Relaxed structures: R-3m PdCoO2(0001) on Fm-3m VH2(111)

13 cells of PdCoO2(0001) on 12 of VH2(111), with [7-5-20] along [1-21]; the film is strained by +0.9% and +0.9% in the plane and −0.1% along its normal. The learned potential PET-MAD placed the film on the substrate, for up to three pairs of terminations. DFT then relaxed up to 6 Å on each side of the interface, with the rest of the substrate held and the rest of the film rigid, and the same atoms of each slab alone.

The interface (26 Co, 96 H, 52 O, 26 Pd and 48 V atoms), relaxed in r2SCAN+rVV10:
248
Lattice="0 10.2432 0 -8.8708 -5.1216 0 0 0 33.6" pbc="T T F"
H -7.392 -0.864 6.824
H -4.435 -0.864 6.824
H -5.914 1.697 6.824
H -2.957 1.697 6.824
H 0 1.697 6.824
H -7.392 4.258 6.824
H -4.435 4.258 6.824
H -1.478 4.258 6.824
H -5.914 6.819 6.824
H -2.957 6.819 6.824
H 0 6.819 6.824
H -1.478 9.379 6.824
V -7.391 -2.569 7.593
V -8.87 -0.008 7.593
V -5.913 -0.008 7.593
V -2.956 -0.009 7.593
V -7.391 2.552 7.593
V -4.434 2.552 7.593
V -1.477 2.552 7.593
V -8.87 5.113 7.593
V -5.913 5.113 7.593
V -2.956 5.113 7.593
V -4.434 7.674 7.593
V -1.477 7.674 7.593
H -5.915 -1.716 8.119
H -7.394 0.845 8.119
H -4.437 0.845 8.119
H -1.48 0.845 8.119
H -5.915 3.406 8.119
H -2.958 3.406 8.119
H -0.001 3.406 8.119
H -7.394 5.967 8.119
H -4.437 5.967 8.119
H -1.48 5.967 8.119
H -2.958 8.527 8.119
H -0.001 8.527 8.119
H -7.394 -2.563 9.333
H -5.916 -0.002 9.333
H -2.959 -0.002 9.333
H -7.394 2.558 9.333
H -4.437 2.558 9.333
H -1.48 2.558 9.333
H -5.916 5.119 9.333
H -2.959 5.119 9.333
H -0.002 5.119 9.333
H -4.437 7.68 9.333
H -1.48 7.68 9.333
H -0.002 10.241 9.333
V -7.395 -4.269 9.941
V -5.916 -1.708 9.941
V -2.959 -1.708 9.941
V -7.395 0.852 9.941
V -4.438 0.853 9.941
V -1.481 0.852 9.941
V -5.916 3.413 9.941
V -2.959 3.413 9.941
V -0.003 3.413 9.941
V -4.438 5.974 9.941
V -1.481 5.974 9.941
V -0.003 8.535 9.941
H -7.395 -0.856 10.532
H -4.438 -0.856 10.532
H -5.916 1.705 10.532
H -2.96 1.705 10.532
H -0.003 1.705 10.532
H -7.395 4.265 10.532
H -4.438 4.265 10.532
H -1.481 4.265 10.532
H -5.916 6.826 10.532
H -2.96 6.826 10.532
H -0.003 6.826 10.532
H -1.481 9.387 10.532
H -7.402 -4.258 11.746
H -8.87 -1.693 11.743
H -5.931 -1.714 11.744
H -7.381 0.842 11.745
H -4.442 0.838 11.747
H -1.485 0.858 11.739
H -8.86 3.416 11.74
H -5.91 3.409 11.75
H -1.464 5.976 11.749
H -2.961 8.526 11.741
H -2.955 3.415 11.75
H -4.44 5.973 11.751
V -5.928 -3.409 12.344
V -7.395 -0.855 12.349
V -4.452 -0.876 12.323
V -8.843 1.706 12.322
V -5.915 1.691 12.342
V -2.964 1.696 12.336
V -0.012 1.728 12.319
V -7.391 4.277 12.336
V -1.467 4.272 12.345
V -2.948 6.825 12.34
V -1.477 9.388 12.312
V -4.434 4.265 12.355
H -2.965 -0.019 12.91
H -0.008 0.012 12.907
H -7.373 2.573 12.94
H -1.5 2.567 12.937
H -4.434 7.659 12.938
H -1.461 7.681 12.911
H -7.409 -2.555 12.98
H -8.86 0.008 12.984
H -5.915 -0.018 12.98
H -4.441 2.554 12.962
H -5.913 5.127 12.962
H -2.951 5.116 12.967
H -4.462 -0.933 14.126
H -8.792 1.719 14.126
H -0.053 1.768 14.122
H -1.475 9.385 14.145
H -5.952 -3.37 14.16
H -7.395 -0.85 14.154
H -3.021 1.639 14.164
H -5.94 1.653 14.157
H -7.42 4.346 14.163
H -4.442 4.265 14.201
H -1.426 4.272 14.162
H -2.874 6.8 14.168
V -2.988 -0.102 14.726
V -0.06 0.076 14.722
V -7.349 2.63 14.739
V -1.568 2.561 14.731
V -4.395 7.602 14.731
V -1.381 7.691 14.726
V -7.461 -2.527 14.818
V -5.905 -0.073 14.82
V -8.819 0.038 14.827
V -4.486 2.526 14.766
V -2.911 5.089 14.774
V -5.926 5.176 14.764
H -3.028 3.382 15.446
H -5.901 3.487 15.449
H -4.386 5.925 15.447
H -7.415 -4.252 15.511
H -5.875 -1.795 15.54
H -4.431 0.82 15.508
H -1.612 0.833 15.529
H -7.332 0.921 15.537
H -0.097 3.422 15.541
H -8.82 3.542 15.534
H -1.462 5.983 15.513
H -2.873 8.415 15.529
Pd -4.679 -1.457 17.019
Pd -7.4 -0.848 16.986
Pd -8.235 1.822 17.02
Pd -0.424 2.224 17.018
Pd -6.63 -3.632 17.057
Pd -2.563 0.433 17.071
Pd -5.386 1.222 17.054
Pd -3.291 3.108 17.095
Pd -6.07 3.866 17.094
Pd -8.755 4.569 17.073
Pd -1.326 5.002 17.058
Pd -3.993 5.89 17.092
Pd -2.045 7.866 17.074
O -6.722 -3.596 19.143
O -4.677 -1.61 19.134
O -7.409 -0.839 19.113
O -5.364 1.137 19.14
O -8.106 1.915 19.134
O -0.574 2.304 19.135
O -1.27 5.067 19.143
O -2.624 0.347 19.177
O -3.309 3.1 19.159
O -6.051 3.888 19.159
O -8.779 4.67 19.18
O -3.997 5.868 19.16
O -1.957 7.838 19.179
Co -8.316 -3.991 20.102
Co -6.271 -2.014 20.083
Co -1.496 -0.837 20.126
Co -4.225 -0.044 20.099
Co -6.96 0.737 20.081
Co -2.172 1.917 20.107
Co -4.91 2.708 20.105
Co -7.644 3.494 20.107
Co -0.127 3.886 20.083
Co -2.858 4.677 20.106
Co -5.589 5.469 20.106
Co -0.817 6.646 20.101
Co -3.542 7.443 20.108
O -7.858 -2.408 21.041
O -5.824 -0.441 21.04
O -8.544 0.337 21.041
O -6.502 2.304 21.047
O -1.712 3.499 21.048
O -5.142 7.049 21.048
O -3.098 -1.226 21.057
O -1.032 0.745 21.058
O -3.768 1.529 21.053
O -4.452 4.284 21.053
O -7.181 5.069 21.054
O -2.408 6.255 21.054
O -0.357 8.213 21.057
Pd -7.863 -2.412 23.043
Pd -3.087 -1.23 23.043
Pd -5.816 -0.443 23.043
Pd -8.546 0.345 23.043
Pd -1.039 0.739 23.043
Pd -3.769 1.527 23.043
Pd -6.498 2.315 23.043
Pd -1.722 3.497 23.043
Pd -4.451 4.285 23.043
Pd -7.181 5.073 23.043
Pd -2.404 6.255 23.043
Pd -5.134 7.043 23.043
Pd -0.357 8.225 23.043
O -7.862 -2.41 25.007
O -3.086 -1.228 25.007
O -5.815 -0.44 25.007
O -8.545 0.348 25.007
O -1.039 0.742 25.007
O -3.768 1.53 25.007
O -6.498 2.317 25.007
O -1.721 3.499 25.007
O -4.451 4.287 25.007
O -7.18 5.075 25.007
O -2.404 6.257 25.007
O -5.133 7.045 25.007
O -0.356 8.227 25.007
Co -6.726 -3.591 25.982
Co -4.679 -1.621 25.982
Co -7.409 -0.834 25.982
Co -2.632 0.348 25.982
Co -5.361 1.136 25.982
Co -8.091 1.924 25.982
Co -0.585 2.318 25.982
Co -3.314 3.106 25.982
Co -6.044 3.894 25.982
Co -8.773 4.682 25.982
Co -1.267 5.076 25.982
Co -3.997 5.864 25.982
Co -1.95 7.834 25.982
O -8.318 -3.986 26.837
O -6.271 -2.016 26.837
O -1.494 -0.834 26.837
O -4.224 -0.046 26.837
O -6.953 0.742 26.837
O -2.177 1.924 26.837
O -4.906 2.712 26.837
O -7.636 3.5 26.837
O -0.13 3.894 26.837
O -2.859 4.682 26.837
O -5.589 5.47 26.837
O -0.812 6.652 26.837
O -3.542 7.44 26.837

The strained slab of R-3m PdCoO2(0001) alone (26 Co, 52 O and 26 Pd atoms), relaxed in r2SCAN+rVV10:
104
Lattice="0 10.2432 0 -8.8708 -5.1216 0 0 0 23.04" pbc="T T F"
Pd -6.734 -3.59 6.654
Pd -4.687 -1.62 6.654
Pd -7.417 -0.832 6.654
Pd -2.64 0.35 6.654
Pd -5.37 1.138 6.654
Pd -8.099 1.926 6.654
Pd -0.593 2.32 6.654
Pd -3.322 3.108 6.654
Pd -6.052 3.896 6.654
Pd -8.781 4.684 6.654
Pd -1.275 5.078 6.654
Pd -4.005 5.865 6.654
Pd -1.958 7.835 6.654
O -6.73 -3.596 8.691
O -4.683 -1.627 8.691
O -7.412 -0.839 8.691
O -2.636 0.343 8.691
O -5.365 1.131 8.691
O -8.095 1.919 8.691
O -0.588 2.313 8.691
O -3.318 3.101 8.691
O -6.047 3.889 8.691
O -8.777 4.677 8.691
O -1.271 5.071 8.691
O -4 5.859 8.691
O -1.953 7.829 8.691
Co -8.322 -3.99 9.639
Co -6.275 -2.021 9.639
Co -1.499 -0.839 9.639
Co -4.228 -0.051 9.639
Co -6.957 0.737 9.639
Co -2.181 1.919 9.639
Co -4.91 2.707 9.639
Co -7.64 3.495 9.639
Co -0.134 3.889 9.639
Co -2.863 4.677 9.639
Co -5.593 5.464 9.639
Co -0.816 6.646 9.639
Co -3.546 7.435 9.639
O -7.867 -2.415 10.592
O -3.091 -1.233 10.592
O -5.82 -0.445 10.592
O -8.549 0.343 10.592
O -1.043 0.737 10.592
O -3.773 1.525 10.592
O -6.503 2.313 10.592
O -1.726 3.494 10.592
O -4.455 4.283 10.592
O -7.185 5.071 10.592
O -2.408 6.253 10.592
O -5.138 7.04 10.592
O -0.361 8.222 10.592
Pd -7.866 -2.413 12.59
Pd -3.09 -1.232 12.59
Pd -5.819 -0.444 12.59
Pd -8.549 0.344 12.59
Pd -1.042 0.738 12.59
Pd -3.772 1.526 12.59
Pd -6.502 2.314 12.59
Pd -1.725 3.496 12.59
Pd -4.454 4.284 12.59
Pd -7.184 5.072 12.59
Pd -2.407 6.254 12.59
Pd -5.137 7.042 12.59
Pd -0.36 8.224 12.59
O -7.866 -2.411 14.554
O -3.089 -1.229 14.554
O -5.819 -0.441 14.554
O -8.548 0.347 14.554
O -1.042 0.741 14.554
O -3.771 1.529 14.554
O -6.501 2.316 14.554
O -1.724 3.498 14.554
O -4.454 4.286 14.554
O -7.183 5.074 14.554
O -2.407 6.256 14.554
O -5.136 7.044 14.554
O -0.359 8.226 14.554
Co -6.729 -3.592 15.529
Co -4.682 -1.623 15.529
Co -7.412 -0.835 15.529
Co -2.635 0.347 15.529
Co -5.364 1.135 15.529
Co -8.094 1.923 15.529
Co -0.588 2.317 15.529
Co -3.317 3.105 15.529
Co -6.047 3.893 15.529
Co -8.776 4.681 15.529
Co -1.27 5.075 15.529
Co -4 5.863 15.529
Co -1.953 7.833 15.529
O -8.321 -3.986 16.384
O -6.274 -2.017 16.384
O -1.498 -0.835 16.384
O -4.227 -0.047 16.384
O -6.956 0.741 16.384
O -2.18 1.923 16.384
O -4.909 2.711 16.384
O -7.639 3.499 16.384
O -0.133 3.893 16.384
O -2.862 4.681 16.384
O -5.592 5.469 16.384
O -0.815 6.651 16.384
O -3.545 7.439 16.384

The interface (26 Co, 96 H, 52 O, 26 Pd and 48 V atoms), relaxed in r2SCAN+rVV10:
248
Lattice="0 10.2432 0 -8.8708 -5.1216 0 0 0 33.6" pbc="T T F"
H -7.392 -0.864 7.005
H -4.435 -0.864 7.005
H -5.914 1.697 7.005
H -2.957 1.697 7.005
H 0 1.697 7.005
H -7.392 4.258 7.005
H -4.435 4.258 7.005
H -1.478 4.258 7.005
H -5.914 6.819 7.005
H -2.957 6.819 7.005
H 0 6.819 7.005
H -1.478 9.379 7.005
V -7.391 -2.569 7.773
V -8.87 -0.008 7.773
V -5.913 -0.008 7.773
V -2.956 -0.009 7.773
V -7.391 2.552 7.773
V -4.434 2.552 7.773
V -1.477 2.552 7.773
V -8.87 5.113 7.773
V -5.913 5.113 7.773
V -2.956 5.113 7.773
V -4.434 7.674 7.773
V -1.477 7.674 7.773
H -5.915 -1.716 8.299
H -7.394 0.845 8.299
H -4.437 0.845 8.299
H -1.48 0.845 8.299
H -5.915 3.406 8.299
H -2.958 3.406 8.299
H -0.001 3.406 8.299
H -7.394 5.967 8.299
H -4.437 5.967 8.299
H -1.48 5.967 8.299
H -2.958 8.527 8.299
H -0.001 8.527 8.299
H -7.394 -2.563 9.513
H -5.916 -0.002 9.513
H -2.959 -0.002 9.513
H -7.394 2.558 9.513
H -4.437 2.558 9.513
H -1.48 2.558 9.513
H -5.916 5.119 9.513
H -2.959 5.119 9.513
H -0.002 5.119 9.513
H -4.437 7.68 9.513
H -1.48 7.68 9.513
H -0.002 10.241 9.513
V -7.395 -4.269 10.121
V -5.916 -1.708 10.121
V -2.959 -1.708 10.121
V -7.395 0.852 10.121
V -4.438 0.853 10.121
V -1.481 0.852 10.121
V -5.916 3.413 10.121
V -2.959 3.413 10.121
V -0.003 3.413 10.121
V -4.438 5.974 10.121
V -1.481 5.974 10.121
V -0.003 8.535 10.121
H -7.395 -0.856 10.712
H -4.438 -0.856 10.712
H -5.916 1.705 10.712
H -2.96 1.705 10.712
H -0.003 1.705 10.712
H -7.395 4.265 10.712
H -4.438 4.265 10.712
H -1.481 4.265 10.712
H -5.916 6.826 10.712
H -2.96 6.826 10.712
H -0.003 6.826 10.712
H -1.481 9.387 10.712
H -5.921 -1.693 11.93
H -2.959 -1.702 11.931
H -1.474 0.826 11.912
H -7.415 0.856 11.912
H -4.454 0.852 11.937
H -8.86 3.41 11.93
H -5.903 3.424 11.939
H -2.953 3.394 11.937
H -0.01 3.394 11.931
H -7.373 5.971 11.931
H -4.415 5.99 11.912
H -1.481 5.963 11.93
V -8.867 -3.443 12.526
V -5.893 -3.4 12.525
V -7.415 -0.851 12.526
V -4.442 -0.846 12.533
V -5.945 1.712 12.53
V -2.953 1.671 12.528
V -1.484 4.25 12.531
V -7.379 4.267 12.533
V -4.412 4.288 12.527
V -2.94 6.841 12.541
V -0.016 6.827 12.539
V -1.47 9.368 12.541
H -7.393 -2.566 13.09
H -4.413 -2.543 13.113
H -5.948 0.014 13.1
H -2.952 -0.026 13.098
H -1.48 2.517 13.1
H -7.413 2.564 13.097
H -4.436 2.558 13.136
H -8.862 5.091 13.112
H -5.881 5.139 13.1
H -2.939 5.133 13.092
H -0.028 5.123 13.112
H -1.475 7.679 13.207
H -8.79 -3.507 14.329
H -5.88 -3.303 14.328
H -7.507 -0.889 14.328
H -4.575 -0.729 14.341
H -1.52 4.076 14.342
H -7.209 4.323 14.344
H -3.047 1.725 14.367
H -5.846 1.763 14.367
H -4.406 4.182 14.368
H -0.068 6.834 14.384
H -2.905 6.887 14.386
H -1.452 9.315 14.383
V -7.308 2.598 14.85
V -2.956 5.044 14.843
V -7.394 -2.568 14.917
V -4.465 -2.373 14.919
V -3.029 0.04 14.852
V -6.138 0.068 14.9
V -1.436 2.321 14.902
V -8.694 5.047 14.916
V -0.146 4.991 14.919
V -5.732 5.275 14.902
H -4.598 0.845 15.093
H -2.87 3.276 15.096
H -5.827 3.554 15.084
H -2.967 -1.676 15.306
H -6.003 -1.627 15.334
H -1.433 0.618 15.329
H -7.61 0.925 15.324
H -0.031 3.285 15.332
H -8.829 3.399 15.308
H -1.496 5.941 15.306
H -7.273 6.001 15.332
H -4.26 6.128 15.325
V -4.431 2.554 15.521
V -1.477 7.677 15.562
O -7.396 -2.57 16.923
O -4.625 -1.881 16.939
O -6.581 0.154 16.946
O -1.294 1.895 16.948
O -0.507 4.605 16.939
O -8.185 4.929 16.939
O -5.443 5.604 16.946
O -1.896 -1.08 17.025
O -3.919 1.078 16.963
O -8.857 2.166 17.024
O -5.978 2.838 16.958
O -3.425 3.731 16.966
O -2.567 6.564 17.021
Co -6.223 -1.426 17.928
Co -3.522 -0.641 17.948
Co -8.268 0.583 17.949
Co -0.102 2.994 17.928
Co -7.661 3.352 17.947
Co -2.135 4.939 17.947
Co -6.992 6.086 17.927
Co -4.229 6.85 17.949
Co -0.82 0.219 17.951
Co -5.549 1.335 17.997
Co -2.832 2.198 18.001
Co -4.939 4.118 17.998
Co -1.483 7.671 18.112
O -8.567 -3.708 18.879
O -5.825 -3.017 18.878
O -7.795 -0.987 18.878
O -5.091 -0.253 18.898
O -2.405 0.587 18.902
O -7.157 1.77 18.9
O -4.442 2.55 18.943
O -1.684 3.389 18.899
O -6.543 4.519 18.897
O -3.759 5.293 18.9
O -0.994 6.048 18.934
O -3.133 8.059 18.935
O -0.323 8.906 18.934
Pd -8.555 -3.73 20.891
Pd -5.818 -2.989 20.891
Pd -7.826 -0.99 20.891
Pd -5.11 -0.224 20.9
Pd -2.402 0.587 20.902
Pd -7.164 1.766 20.901
Pd -4.444 2.552 20.917
Pd -1.705 3.364 20.901
Pd -6.514 4.519 20.9
Pd -3.763 5.301 20.901
Pd -1.018 6.071 20.916
Pd -3.107 8.069 20.917
Pd -0.332 8.879 20.916
O -8.54 -3.749 22.894
O -5.81 -2.962 22.894
O -7.857 -0.992 22.894
O -5.128 -0.204 22.894
O -2.398 0.584 22.894
O -7.175 1.766 22.894
O -4.445 2.554 22.894
O -1.716 3.342 22.894
O -6.492 4.524 22.894
O -3.763 5.312 22.894
O -1.033 6.1 22.894
O -3.08 8.069 22.894
O -0.351 8.857 22.894
Co -7.401 -2.567 23.84
Co -4.672 -1.779 23.84
Co -1.942 -0.991 23.84
Co -6.719 0.191 23.84
Co -3.989 0.979 23.84
Co -1.26 1.767 23.84
Co -8.766 2.161 23.84
Co -6.037 2.949 23.84
Co -3.307 3.736 23.84
Co -0.578 4.524 23.84
Co -8.084 4.918 23.84
Co -5.354 5.706 23.84
Co -2.625 6.494 23.84
O -6.264 -1.386 24.77
O -3.535 -0.598 24.77
O -0.805 0.19 24.77
O -8.311 0.584 24.77
O -5.582 1.372 24.77
O -2.852 2.16 24.77
O -0.123 2.948 24.77
O -7.629 3.342 24.77
O -4.9 4.13 24.77
O -2.17 4.918 24.77
O -6.947 6.1 24.77
O -4.217 6.888 24.77
O -1.488 7.676 24.77
Pd -6.279 -1.39 26.828
Pd -3.549 -0.602 26.828
Pd -0.82 0.186 26.828
Pd -8.326 0.58 26.828
Pd -5.596 1.368 26.828
Pd -2.867 2.156 26.828
Pd -0.138 2.944 26.828
Pd -7.644 3.338 26.828
Pd -4.914 4.125 26.828
Pd -2.185 4.913 26.828
Pd -6.961 6.095 26.828
Pd -4.232 6.883 26.828
Pd -1.502 7.671 26.828

The strained slab of R-3m PdCoO2(0001) alone (26 Co, 52 O and 26 Pd atoms), relaxed in r2SCAN+rVV10:
104
Lattice="0 10.2432 0 -8.8708 -5.1216 0 0 0 23.04" pbc="T T F"
O -7.395 -2.564 6.627
O -4.666 -1.775 6.627
O -1.936 -0.988 6.627
O -6.713 0.194 6.627
O -3.984 0.982 6.628
O -1.254 1.77 6.627
O -8.76 2.164 6.628
O -6.031 2.952 6.627
O -3.301 3.74 6.627
O -0.572 4.528 6.628
O -8.078 4.922 6.627
O -5.348 5.71 6.628
O -2.619 6.498 6.627
Co -6.257 -1.382 7.503
Co -3.528 -0.593 7.503
Co -0.798 0.194 7.503
Co -8.304 0.588 7.503
Co -5.575 1.376 7.503
Co -2.845 2.164 7.503
Co -0.116 2.952 7.503
Co -7.622 3.346 7.503
Co -4.893 4.134 7.503
Co -2.163 4.922 7.503
Co -6.94 6.104 7.503
Co -4.21 6.892 7.503
Co -1.481 7.68 7.503
O -8.532 -3.745 8.479
O -5.803 -2.958 8.479
O -7.85 -0.988 8.479
O -5.12 -0.2 8.479
O -2.391 0.588 8.479
O -7.167 1.77 8.479
O -4.438 2.558 8.479
O -1.708 3.346 8.479
O -6.485 4.528 8.479
O -3.756 5.316 8.479
O -1.026 6.104 8.479
O -3.073 8.074 8.479
O -0.344 8.862 8.479
Pd -8.532 -3.746 10.454
Pd -5.802 -2.958 10.454
Pd -7.85 -0.988 10.454
Pd -5.12 -0.2 10.454
Pd -2.39 0.588 10.454
Pd -7.167 1.77 10.454
Pd -4.438 2.558 10.454
Pd -1.708 3.345 10.454
Pd -6.485 4.527 10.454
Pd -3.755 5.315 10.454
Pd -1.026 6.103 10.454
Pd -3.073 8.073 10.454
Pd -0.343 8.861 10.454
O -8.531 -3.748 12.452
O -5.801 -2.96 12.452
O -7.849 -0.99 12.452
O -5.119 -0.202 12.452
O -2.39 0.586 12.452
O -7.166 1.768 12.452
O -4.437 2.556 12.452
O -1.707 3.344 12.452
O -6.484 4.526 12.452
O -3.754 5.314 12.452
O -1.025 6.102 12.452
O -3.072 8.071 12.452
O -0.342 8.859 12.452
Co -7.393 -2.565 13.398
Co -4.663 -1.777 13.398
Co -1.934 -0.989 13.398
Co -6.71 0.193 13.398
Co -3.981 0.981 13.398
Co -1.251 1.769 13.398
Co -8.757 2.163 13.398
Co -6.028 2.951 13.398
Co -3.299 3.738 13.398
Co -0.569 4.526 13.398
Co -8.075 4.92 13.398
Co -5.346 5.708 13.398
Co -2.616 6.496 13.398
O -6.256 -1.384 14.328
O -3.526 -0.596 14.328
O -0.797 0.192 14.328
O -8.303 0.586 14.328
O -5.573 1.374 14.328
O -2.844 2.162 14.328
O -0.114 2.95 14.328
O -7.62 3.344 14.328
O -4.891 4.132 14.328
O -2.162 4.92 14.328
O -6.938 6.102 14.328
O -4.209 6.89 14.328
O -1.479 7.678 14.328
Pd -6.27 -1.388 16.386
Pd -3.541 -0.6 16.386
Pd -0.811 0.188 16.386
Pd -8.317 0.582 16.386
Pd -5.588 1.37 16.386
Pd -2.858 2.158 16.386
Pd -0.129 2.946 16.386
Pd -7.635 3.34 16.386
Pd -4.905 4.127 16.386
Pd -2.176 4.915 16.386
Pd -6.953 6.097 16.386
Pd -4.223 6.885 16.386
Pd -1.494 7.673 16.386
